Relaxed point defects in Sc6MgRu5 (Immm)

Each is one defect in a periodic cell, named by the atoms that it adds and removes. Nearby atoms may have rearranged, and its site needn't be the most stable one. Unless it was free, the lattice is the bulk crystal's, which may come from another functional.

One Sc vacancy (Mg5Ru25Sc29), relaxed in r2SCAN:
59
Lattice="6.9 3.2645 -6.8058 6.9 3.2645 6.8058 -4.6 -13.058 0" pbc="T T T"
Ru 2.244 -9.81 -4.569
Sc 4.573 -8.166 -4.546
Ru 2.314 -6.574 -4.526
Ru 6.921 0.022 -4.543
Sc 4.612 -5.005 -4.425
Sc 4.596 -1.568 -4.448
Sc 4.591 1.567 -4.423
Sc 2.324 -8.238 -2.369
Sc 2.309 -4.811 -2.387
Sc 6.918 -4.821 -2.369
Sc 6.898 -1.722 -2.374
Sc 6.913 1.686 -2.35
Ru -0.006 -9.829 -2.254
Ru 4.591 -3.245 -2.274
Sc 2.295 -1.659 -2.333
Ru 9.205 3.261 -2.296
Ru 0.011 -6.531 -2.174
Ru 4.609 -6.543 -2.206
Ru 4.64 -0.01 -2.223
Ru 9.208 -0.008 -2.179
Ru -2.277 -9.768 0
Sc 0.029 -8.331 0
Sc 4.621 -8.283 0
Mg -2.311 -6.587 0
Mg 2.307 -6.505 0
Mg 6.968 -6.513 0
Mg 9.275 -4.872 0
Sc -0.02 -4.73 0
Sc 4.634 -4.728 0
Ru 2.305 -3.303 0
Ru 6.874 -3.264 0
Sc 9.192 -1.904 0
Sc 0.121 -1.683 0
Sc 4.493 -1.686 0
Mg 6.915 -0.044 0
Sc 4.534 1.688 0
Sc 9.216 1.767 0
Ru 6.905 3.236 0
Ru 11.528 3.303 0
Ru 0.011 -6.531 2.174
Ru 4.609 -6.543 2.206
Ru 4.64 -0.01 2.222
Ru 9.208 -0.008 2.178
Ru -0.006 -9.829 2.253
Ru 4.591 -3.245 2.273
Sc 2.295 -1.659 2.333
Sc 6.913 1.686 2.35
Ru 9.205 3.261 2.295
Sc 2.324 -8.238 2.369
Sc 2.309 -4.811 2.387
Sc 6.918 -4.821 2.369
Sc 6.898 -1.722 2.374
Sc 4.612 -5.005 4.425
Sc 4.596 -1.568 4.447
Sc 4.591 1.567 4.423
Sc 4.573 -8.166 4.545
Ru 2.314 -6.574 4.525
Ru 6.921 0.022 4.543
Ru 2.244 -9.81 4.569

One Mg vacancy (Mg4Ru25Sc30), relaxed in r2SCAN:
59
Lattice="6.9 3.2645 -6.8058 6.9 3.2645 6.8058 -4.6 -13.058 0" pbc="T T T"
Ru 2.303 -9.783 -4.61
Ru 2.3 -6.529 -4.512
Ru 6.911 -0.025 -4.539
Sc 4.592 -8.093 -4.441
Sc 4.593 -4.964 -4.441
Sc 4.605 -1.554 -4.437
Sc 4.595 1.554 -4.437
Sc 6.907 -4.83 -2.365
Sc 2.3 -1.723 -2.386
Sc 6.908 -1.701 -2.364
Sc 6.9 1.723 -2.386
Ru 0.019 -9.767 -2.26
Sc 2.298 -8.173 -2.314
Sc 2.302 -4.885 -2.314
Ru 4.581 -3.292 -2.26
Ru 9.189 3.289 -2.267
Ru -0.044 -6.528 -2.227
Ru 4.644 -6.53 -2.227
Ru 4.6 0 -2.175
Ru 9.197 -0.011 -2.196
Ru -2.286 -9.762 0
Sc 0.101 -8.21 0
Sc 4.496 -8.216 0
Mg -2.281 -6.523 0
Mg 6.881 -6.535 0
Sc 0.104 -4.842 0
Sc 4.499 -4.848 0
Sc 9.205 -4.765 0
Ru 6.885 -3.296 0
Ru 2.299 -3.232 0
Sc -0.019 -1.803 0
Sc 4.619 -1.807 0
Sc 9.195 -1.764 0
Mg 2.305 -0.027 0
Mg 6.895 0.027 0
Sc 4.58 1.807 0
Sc 9.219 1.803 0
Ru 6.901 3.232 0
Ru 11.5 3.265 0
Ru -0.044 -6.528 2.227
Ru 4.644 -6.53 2.227
Ru 4.6 0 2.175
Ru 9.197 -0.011 2.196
Ru 0.019 -9.767 2.26
Sc 2.298 -8.173 2.314
Sc 2.302 -4.885 2.314
Ru 4.581 -3.292 2.26
Ru 9.189 3.289 2.267
Sc 6.907 -4.83 2.365
Sc 2.3 -1.723 2.386
Sc 6.908 -1.701 2.364
Sc 6.9 1.723 2.386
Sc 4.592 -8.093 4.441
Sc 4.593 -4.964 4.441
Sc 4.605 -1.554 4.437
Sc 4.595 1.554 4.437
Ru 2.3 -6.529 4.512
Ru 6.911 -0.025 4.539
Ru 2.303 -9.783 4.61

One Ru vacancy (Mg5Ru24Sc30), relaxed in r2SCAN:
59
Lattice="6.9 3.2645 -6.8058 6.9 3.2645 6.8058 -4.6 -13.058 0" pbc="T T T"
Ru 2.286 -9.794 -4.627
Ru 2.304 -6.537 -4.521
Ru 6.919 0.01 -4.509
Sc 4.597 -8.07 -4.43
Sc 4.594 -4.955 -4.436
Sc 4.599 -1.559 -4.436
Sc 4.589 1.562 -4.436
Sc 2.265 -8.225 -2.379
Sc 2.294 -4.819 -2.368
Sc 6.901 -4.825 -2.37
Sc 2.298 -1.696 -2.369
Sc 6.899 -1.704 -2.37
Sc 6.874 1.703 -2.377
Ru 0.004 -9.793 -2.277
Ru 4.597 -3.247 -2.278
Ru 0 -6.529 -2.189
Ru 4.593 -6.508 -2.177
Ru 4.613 0.011 -2.185
Ru 9.207 -0.021 -2.177
Ru -2.303 -9.806 0.016
Sc -0.011 -8.291 0.007
Sc 4.589 -8.306 -0.014
Mg 2.313 -6.54 -0.012
Mg 6.872 -6.541 -0.021
Sc 0.011 -4.767 0.007
Sc 4.596 -4.762 0.004
Sc 9.2 -4.764 0.003
Ru 2.303 -3.252 0.016
Ru 6.9 -3.265 -0.001
Sc 0.005 -1.766 0
Sc 4.6 -1.765 0.003
Sc 9.204 -1.767 0.004
Mg 2.3 0 0.028
Mg 6.928 0.012 -0.021
Mg 11.487 0.011 -0.012
Sc 4.595 1.766 0
Sc 9.211 1.777 -0.014
Ru 6.887 3.258 0.009
Ru 11.513 3.271 0.009
Ru 0 -6.529 2.196
Ru 4.602 -6.544 2.175
Ru 4.614 0 2.178
Ru 9.198 0.015 2.175
Ru -0.019 -9.803 2.297
Ru 4.596 -3.256 2.285
Ru 9.2 3.265 2.262
Sc 2.301 -8.235 2.369
Sc 2.306 -4.839 2.37
Sc 6.889 -4.825 2.365
Sc 2.303 -1.724 2.376
Sc 6.911 -1.704 2.365
Sc 6.911 1.702 2.37
Sc 4.602 -8.098 4.437
Sc 4.606 -4.974 4.437
Sc 4.635 -1.568 4.427
Sc 4.626 1.562 4.429
Ru 2.303 -6.546 4.528
Ru 6.896 0 4.529
Ru 6.887 3.253 4.621
